Relaxed structures: Ag(001) on TaN-ended TaN(11−21) (ε-TaN structure)

The metal film is strained to fit the substrate, and the learned potential PET-MAD placed it. DFT then relaxed the substrate's upper half and the film's two nearest planes, with the rest of the film rigid.

The substrate's slab alone (45 N and 45 Ta atoms), relaxed in r2SCAN+rVV10:
90
Lattice="5.9465 0 0 -2.5367 17.6581 0 0 0 28.2911" pbc="T T F"
N 4.218 2.735 5.5
N 3.372 8.621 5.5
N 2.526 14.507 5.5
N 1.261 1.68 6.33
Ta 4.178 4.463 6.257
N 0.416 7.566 6.33
Ta 3.333 10.348 6.257
N -0.43 13.452 6.33
Ta 2.487 16.235 6.257
N 3.668 0.062 6.574
N 2.823 5.948 6.574
N 1.977 11.834 6.574
Ta 5.208 1.657 6.729
Ta 4.363 7.543 6.729
Ta 3.517 13.429 6.729
Ta 0.792 5.702 6.825
Ta -0.053 11.588 6.825
Ta -0.899 17.474 6.825
Ta 2.24 2.652 7.735
Ta 1.394 8.538 7.735
Ta 0.549 14.424 7.735
N 5.058 5.81 8.11
N 4.213 11.696 8.11
N 3.367 17.582 8.11
N 4.017 1.968 8.535
N 1.384 4.321 8.486
N 3.172 7.854 8.535
N 0.539 10.207 8.486
N 2.326 13.741 8.535
N -0.307 16.093 8.486
Ta 5.268 3.783 8.735
Ta 3.004 5.747 8.731
Ta 4.422 9.669 8.735
Ta 2.158 11.633 8.731
Ta 3.577 15.555 8.735
Ta 1.313 17.519 8.731
Ta 0.846 0.976 9.685
Ta 0 6.862 9.685
Ta -0.846 12.748 9.685
N 3.636 4.202 10.105
N 2.791 10.088 10.105
N 1.945 15.975 10.105
N 2.614 0.349 10.457
N -0.016 2.622 10.471
N 1.768 6.235 10.457
N -0.862 8.508 10.471
N 0.923 12.121 10.457
N -1.707 14.394 10.471
Ta 3.816 2.13 10.664
Ta 1.577 4.08 10.658
Ta 2.971 8.016 10.664
Ta 0.731 9.966 10.658
Ta 2.125 13.902 10.664
Ta -0.114 15.852 10.658
Ta 4.527 5.214 11.635
Ta 3.681 11.1 11.635
Ta 2.836 16.986 11.635
N 2.259 2.595 12.107
N 1.413 8.481 12.107
N 0.568 14.367 12.107
N 4.49 1.013 12.363
N 0.374 4.582 12.363
N 3.645 6.899 12.363
N -0.472 10.467 12.363
N 2.799 12.785 12.363
N -1.317 16.354 12.363
Ta 2.395 0.5 12.614
Ta 0.16 2.434 12.615
Ta 1.55 6.386 12.614
Ta -0.686 8.32 12.615
Ta 0.704 12.272 12.614
Ta -1.531 14.206 12.615
Ta 3.183 3.661 13.611
Ta 2.337 9.547 13.611
Ta 1.492 15.433 13.611
N 0.767 0.879 13.938
N -0.079 6.765 13.938
N -0.924 12.651 13.938
Ta 4.692 0.769 14.376
N 4.937 2.942 14.39
Ta 0.1 4.752 14.376
N 2.215 5.296 14.385
Ta 3.847 6.655 14.376
N 4.091 8.828 14.39
Ta -0.745 10.637 14.376
N 1.37 11.182 14.385
Ta 3.001 12.541 14.376
N 3.246 14.714 14.39
Ta -1.591 16.524 14.376
N 0.524 17.068 14.385

The strained film alone (48 Ag atoms), relaxed in r2SCAN+rVV10:
48
Lattice="5.9465 0 0 -2.5367 17.6581 0 0 0 28.2911" pbc="T T F"
Ag 1.943 0.321 16.833
Ag 4.917 0.322 16.833
Ag 2.016 3.264 16.833
Ag 4.989 3.264 16.833
Ag -0.884 6.208 16.833
Ag 2.089 6.208 16.833
Ag -0.812 9.15 16.833
Ag 2.162 9.151 16.833
Ag -0.739 12.094 16.833
Ag 2.234 12.094 16.833
Ag -0.666 15.037 16.833
Ag 2.307 15.037 16.833
Ag 0.494 1.794 18.751
Ag 3.467 1.794 18.751
Ag 0.567 4.737 18.751
Ag 3.54 4.737 18.751
Ag 0.639 7.68 18.751
Ag 3.613 7.68 18.751
Ag 0.712 10.623 18.751
Ag 3.685 10.623 18.751
Ag 0.785 13.566 18.751
Ag 3.758 13.566 18.751
Ag -2.116 16.509 18.751
Ag 0.858 16.509 18.751
Ag 1.947 0.325 20.719
Ag 4.92 0.325 20.719
Ag 2.02 3.268 20.719
Ag 4.993 3.268 20.719
Ag -0.881 6.211 20.719
Ag 2.093 6.211 20.719
Ag -0.808 9.154 20.719
Ag 2.165 9.154 20.719
Ag -0.735 12.097 20.719
Ag 2.238 12.097 20.719
Ag -0.662 15.04 20.719
Ag 2.311 15.04 20.719
Ag 0.497 1.796 22.757
Ag 3.47 1.796 22.757
Ag 0.57 4.74 22.757
Ag 3.543 4.74 22.757
Ag 0.642 7.683 22.757
Ag 3.616 7.683 22.757
Ag 0.715 10.626 22.757
Ag 3.688 10.626 22.757
Ag 0.788 13.569 22.757
Ag 3.761 13.569 22.757
Ag -2.113 16.512 22.757
Ag 0.861 16.512 22.757
